Relaxed surfaces of Ti2AlC (P63/mmc)

Miller indices refer to the conventional cell with roughly a = 3.1 Å, c = 13.7 Å. A slab's termination, or an adsorbate's site, needn't be the most stable one. Unless it was free, the lattice is the bulk crystal's, which may come from another functional.

A (0001) slab (2 Al, 2 C and 4 Ti atoms), relaxed in r2SCAN with the first 3 atoms held:
8
Lattice="3.0551 0 0 -1.5276 2.6458 0 0 0 26.1324" pbc="T T F"
C 0 0 10.779
Ti 0 1.764 11.924
Al 1.528 0.882 14.209
Al 0 1.764 7.395
Ti 1.528 0.882 9.619
Ti 0 1.764 16.48
C 0 0 17.653
Ti 1.528 0.882 18.769

A (10-10) slab (8 Al, 8 C and 16 Ti atoms), relaxed in r2SCAN:
32
Lattice="3.0551 0 0 0 13.7172 0 0 0 26.1653" pbc="T T F"
Al 1.528 3.429 7.75
Ti 0 1.144 8.364
Ti 0 5.715 8.364
C 1.528 6.924 9.045
C 1.528 13.652 9.045
Ti 0 8.005 10.011
Ti 0 12.57 10.011
Al 0 3.429 10.121
Ti 1.528 1.156 10.866
Ti 1.528 5.703 10.866
Al 1.528 10.288 10.972
C 0 6.865 11.757
C 0 13.711 11.757
Ti 1.528 7.994 12.638
Ti 1.528 12.582 12.638
Al 1.528 3.429 12.672
Ti 0 1.135 13.527
Ti 0 5.723 13.527
Al 0 10.288 13.493
C 1.528 0.007 14.408
C 1.528 6.852 14.408
Al 0 3.429 15.193
Ti 0 8.015 15.299
Ti 0 12.561 15.299
Al 1.528 10.288 16.045
Ti 1.528 1.147 16.154
Ti 1.528 5.712 16.154
C 0 0.066 17.121
C 0 6.793 17.121
Ti 1.528 8.002 17.801
Ti 1.528 12.573 17.801
Al 0 10.288 18.416

A (10-11) slab (8 Al, 8 C and 16 Ti atoms), relaxed in r2SCAN with the first 13 atoms held:
32
Lattice="3.0551 0 0 1.5276 13.97 0 0 0 25.9581" pbc="T T F"
C 1.528 12.968 11.03
Ti 1.528 4.775 11.247
Ti 3.055 11.677 11.68
Al 1.528 9.267 12.113
C 3.055 5.732 12.329
Al 1.528 2.198 12.546
Ti 1.528 13.758 12.979
Ti 1.528 6.689 13.412
C 3.055 12.467 13.628
Ti 3.055 4.274 13.845
Ti 1.528 11.176 14.278
Al 3.055 8.765 14.711
C 1.528 5.231 14.927
Al 1.528 3.073 7.693
Ti 3.055 0.738 7.899
C 3.055 13.394 8.347
Ti 3.055 5.186 8.733
Ti 1.528 12.162 9.096
C 1.528 6.194 9.653
Al 3.055 9.791 9.715
Al 3.055 2.669 10.05
Ti 1.528 0.29 10.362
Ti 3.055 7.165 10.759
Al 3.055 1.724 15.055
Ti 3.055 13.25 15.562
Ti 3.055 6.209 16.019
C 1.528 12.007 16.311
Ti 1.528 3.789 16.437
Ti 3.055 10.692 16.761
Al 1.528 8.355 17.131
C 3.055 4.664 17.621
Ti 1.528 5.763 18.356

A (20-21) slab (16 Al, 16 C and 32 Ti atoms), relaxed in r2SCAN with the first 28 atoms held:
64
Lattice="3.0551 0 0 1.5276 27.5616 0 0 0 26.9903" pbc="T T F"
Ti 1.528 18.918 11.3
Al 1.528 2.821 11.52
C 3.055 13.146 11.63
Al 1.528 23.471 11.739
Ti 1.528 7.374 11.959
Ti 3.055 0.462 12.179
C 3.055 19.973 12.288
Ti 1.528 11.922 12.398
Ti 3.055 5.01 12.617
Al 1.528 16.475 12.837
C 3.055 26.8 12.947
Al 3.055 9.563 13.056
Ti 1.528 21.027 13.276
Ti 3.055 14.116 13.495
C 1.528 6.065 13.605
Ti 1.528 25.576 13.715
Ti 3.055 18.664 13.934
Al 3.055 2.567 14.154
C 1.528 12.892 14.263
Al 3.055 23.217 14.373
Ti 3.055 7.12 14.593
Ti 1.528 0.208 14.812
C 1.528 19.719 14.922
Ti 3.055 11.668 15.031
Ti 1.528 4.756 15.251
Al 3.055 16.221 15.47
C 1.528 26.546 15.58
Al 1.528 9.309 15.69
Ti 3.055 5.476 7.613
Al 1.528 16.937 7.955
C 1.528 6.639 8.24
Ti 3.055 14.608 8.36
Ti 3.055 19.15 8.797
C 1.528 13.336 8.921
Al 3.055 3.014 9.074
Ti 3.055 7.621 9.337
C 1.528 20.288 9.588
Ti 1.528 0.721 9.654
Ti 3.055 12.174 9.782
Ti 1.528 5.252 9.98
C 1.528 27.019 10.228
Al 3.055 16.721 10.321
Al 1.528 9.799 10.523
Ti 3.055 21.274 10.65
Ti 1.528 14.381 10.85
C 3.055 6.334 10.983
Ti 3.055 25.847 11.087
Ti 3.055 20.787 15.922
Ti 1.528 13.859 16.117
C 3.055 5.827 16.289
Ti 3.055 25.315 16.361
Al 1.528 2.262 16.595
Ti 1.528 18.423 16.561
Al 1.528 22.977 16.895
C 3.055 12.691 16.976
Ti 1.528 6.896 17.134
Ti 1.528 27.516 17.436
Ti 1.528 11.433 17.556
C 3.055 19.405 17.624
Al 3.055 9.104 18.044
C 3.055 26.351 18.291
Ti 1.528 20.542 18.419
Ti 1.528 25.083 18.858
Al 3.055 22.754 19.258
